Relaxed surfaces of RbMgSiTe3 (C2/m)

Miller indices refer to the conventional cell with roughly a = 7.2 Å, b = 12.5 Å, c = 9.5 Å, beta = 104.7°. A slab's termination, or an adsorbate's site, needn't be the most stable one. Unless it was free, the lattice is the bulk crystal's, which may come from another functional.

A (110) slab (4 Mg, 4 Rb, 4 Si and 12 Te atoms), relaxed in r2SCAN+rVV10:
24
Lattice="7.2462 0 0 1.2094 9.3041 0 0 0 26.9002" pbc="T T F"
Te 7.057 5.524 7.853
Rb 6.004 2.128 8.765
Te 2.677 8.811 8.772
Mg 4.902 6.942 9.078
Te 3.479 4.666 9.924
Si 1.09 5.492 9.996
Si 1.391 7.697 10.624
Te 6.277 8.52 11.015
Rb 2.34 1.65 11.525
Te 7.144 4.309 11.896
Mg 4.936 6.068 12.58
Te 2.556 7.697 12.865
Te 3.655 3.825 14.035
Mg 1.275 5.454 14.32
Te 6.314 7.213 15.004
Rb 2.661 0.568 15.375
Te 7.18 3.002 15.885
Si 4.82 3.825 16.276
Si 5.121 6.03 16.904
Te 2.732 6.856 16.976
Mg 1.31 4.58 17.822
Rb 6.243 0.09 18.135
Te 3.534 2.711 18.128
Te 6.401 5.998 19.047

A (001) slab (4 Mg, 4 Rb, 4 Si and 12 Te atoms), relaxed in r2SCAN+rVV10:
24
Lattice="7.2123 0 0 3.6061 6.2851 0 0 0 34.0244" pbc="T T F"
Rb 6.042 2.142 8.271
Te 3.521 2.08 10.64
Te 7.182 4.192 10.718
Te 3.608 6.227 10.658
Si 4.786 0.011 11.328
Mg 8.372 2.087 12.478
Mg 4.783 4.144 12.479
Si 8.37 6.281 13.633
Te 5.999 2.088 14.276
Te 9.604 4.181 14.264
Te 5.944 6.279 14.311
Rb 3.563 2.132 17.011
Rb 7.177 4.153 17.013
Te 4.797 0.006 19.714
Te 4.741 4.197 19.748
Te 8.348 2.104 19.76
Si 2.37 0.005 20.391
Mg 5.957 2.141 21.546
Mg 9.58 4.199 21.547
Si 5.954 6.274 22.696
Te 3.558 2.093 23.306
Te 7.132 0.058 23.366
Te 7.219 4.205 23.385
Rb 4.698 4.143 25.753

A (11-1) slab (4 Mg, 4 Rb, 4 Si and 12 Te atoms), relaxed in r2SCAN+rVV10:
24
Lattice="7.2462 0 0 -2.3799 9.9664 0 0 0 26.9557" pbc="T T F"
Te 5.003 3.302 7.919
Rb -1.118 6.659 8.511
Te 2.133 0.217 9.276
Mg -0.044 2.114 9.326
Te 1.386 4.472 9.967
Si 3.756 3.603 10.063
Si 3.471 1.5 10.986
Te 5.83 0.718 11.366
Te 4.961 5.018 11.779
Rb -1.118 8.378 12.357
Mg 0.098 3.573 12.617
Te 2.322 1.786 13.227
Te 1.402 6.024 13.728
Mg 3.627 4.238 14.338
Rb 2.463 9.399 14.599
Te 6.01 2.793 15.176
Te 5.141 7.093 15.589
Si 0.253 6.311 15.969
Si -0.031 4.208 16.893
Te 2.339 3.338 16.988
Mg 3.769 5.696 17.63
Te 1.592 7.594 17.679
Rb 4.842 1.152 18.445
Te 5.968 4.509 19.037

A (010) slab (4 Mg, 4 Rb, 4 Si and 12 Te atoms), relaxed in r2SCAN+rVV10:
24
Lattice="7.2123 0 0 2.4301 9.0622 0 0 0 26.4384" pbc="T T F"
Rb 4.821 4.531 7.631
Te 2.158 1.784 7.907
Te 7.485 7.278 7.907
Mg 0 0 8.622
Si 3.467 1.149 9.933
Si 6.176 7.913 9.933
Te 5.849 2 10.061
Te 3.793 7.062 10.061
Te 2.301 1.746 12.104
Te 7.341 7.316 12.104
Mg 0 0 12.344
Rb 4.821 4.531 12.328
Mg 3.606 0 14.094
Rb 1.215 4.531 14.11
Te 5.908 1.746 14.334
Te 3.735 7.316 14.334
Te 2.243 2 16.377
Te 7.399 7.062 16.377
Si 7.073 1.149 16.505
Si 2.57 7.913 16.505
Mg 3.606 0 17.816
Te 5.764 1.784 18.531
Te 3.879 7.278 18.531
Rb 1.215 4.531 18.807

A (110) slab (6 Mg, 6 Rb, 6 Si and 18 Te atoms), relaxed in r2SCAN+rVV10 with the first 14 atoms held:
36
Lattice="7.2462 0 0 1.2094 9.3041 0 0 0 32.9933" pbc="T T F"
Te 2.485 7.74 12.857
Te 3.727 3.782 14.043
Mg 1.32 5.522 14.477
Te 6.148 7.31 14.849
Rb 2.485 0.64 15.466
Te 7.358 3.31 16.073
Si 4.928 3.927 16.246
Si 4.94 6.178 16.747
Te 2.51 6.794 16.921
Rb 6.174 0.161 17.527
Te 3.72 2.795 18.144
Mg 1.301 4.583 18.516
Te 6.141 6.322 18.95
Te 7.383 2.365 20.136
Te 7.054 5.523 7.858
Rb 5.998 2.165 8.8
Te 2.641 8.832 8.763
Mg 4.883 6.969 9.029
Te 3.472 4.713 9.951
Si 1.06 5.509 10.022
Si 1.341 7.725 10.611
Te 6.227 8.548 10.961
Rb 2.331 1.67 11.521
Te 7.151 4.341 11.941
Mg 4.833 6.039 12.477
Mg 5.035 4.066 20.517
Te 2.717 5.764 21.053
Rb 7.537 8.435 21.472
Te 3.641 1.557 22.032
Si 1.281 2.38 22.383
Si 1.562 4.596 22.972
Te 6.396 5.392 23.042
Mg 4.985 3.135 23.964
Te 7.227 1.273 24.231
Rb 3.87 7.939 24.194
Te 2.814 4.581 25.135
